Relaxed structures: Fm-3m Li2O(111) on R-3m Al4C3(0001)

1 cell of Li2O(111) on 1 of Al4C3(0001), with [01-1] along [1-210]; the film is strained by +3.2% and +3.2% in the plane and −1.3% along its normal. The learned potential PET-MAD placed the film on the substrate, for up to three pairs of terminations. DFT then relaxed up to 6 Å on each side of the interface, with the rest of the substrate held and the rest of the film rigid, and the same atoms of each slab alone.

The interface (12 Al, 9 C, 14 Li and 7 O atoms), relaxed in r2SCAN+rVV10:
42
Lattice="3.3304 0 0 -1.6652 2.8842 0 0 0 56" pbc="T T F"
Al -0.002 1.918 7.347
C 1.663 2.879 7.583
Al -1.663 2.881 9.525
C 0 1.919 10.532
Al 1.667 0.957 11.513
C 1.665 0.961 13.422
Al 0 1.923 13.76
Al 1.665 0.961 15.578
C 0 1.923 15.915
Al 0 1.923 17.828
C 1.665 0.961 18.819
Al 0 0 19.81
C 0 0 21.722
Al 1.665 0.961 22.059
Al 0 0 23.878
C 1.665 0.961 24.215
Al 1.665 0.962 26.128
C 0 0.001 27.119
Al 0 1.924 28.115
C 0 1.925 30.039
Al 0 0.002 30.358
Li 0 1.925 32.055
O -0.001 0.003 32.61
Li 1.663 0.965 33.229
Li -0.001 0.004 34.548
O 1.663 0.966 35.185
Li -0.003 1.928 35.832
Li 1.663 0.967 37.125
O -0.003 1.928 37.775
Li -0.003 0.006 38.425
Li -0.003 1.928 39.726
O -0.003 0.006 40.376
Li 1.663 0.967 41.027
Li -0.003 0.006 42.327
O 1.663 0.967 42.977
Li -0.003 1.928 43.628
Li 1.665 0.967 44.917
O -0.001 1.932 45.557
Li -0.001 0.004 46.199
Li -0.001 1.932 47.494
O -0.001 0.005 48.141
Li 1.665 0.966 48.745

The strained slab of Fm-3m Li2O(111) alone (14 Li and 7 O atoms), relaxed in r2SCAN+rVV10:
21
Lattice="3.3304 0 0 -1.6652 2.8842 0 0 0 30.24" pbc="T T F"
Li -0.005 1.936 6.73
O -0.005 0.013 7.33
Li 1.66 0.975 7.983
Li -0.005 0.013 9.283
O 1.66 0.975 9.928
Li -0.006 1.936 10.574
Li 1.659 0.975 11.869
O -0.006 1.936 12.519
Li -0.006 0.014 13.169
Li -0.006 1.936 14.47
O -0.006 0.014 15.12
Li 1.659 0.975 15.77
Li -0.006 0.014 17.071
O 1.659 0.975 17.721
Li -0.006 1.936 18.371
Li 1.661 0.975 19.661
O -0.004 1.94 20.301
Li -0.004 0.012 20.943
Li -0.005 1.94 22.237
O -0.004 0.013 22.885
Li 1.661 0.974 23.489
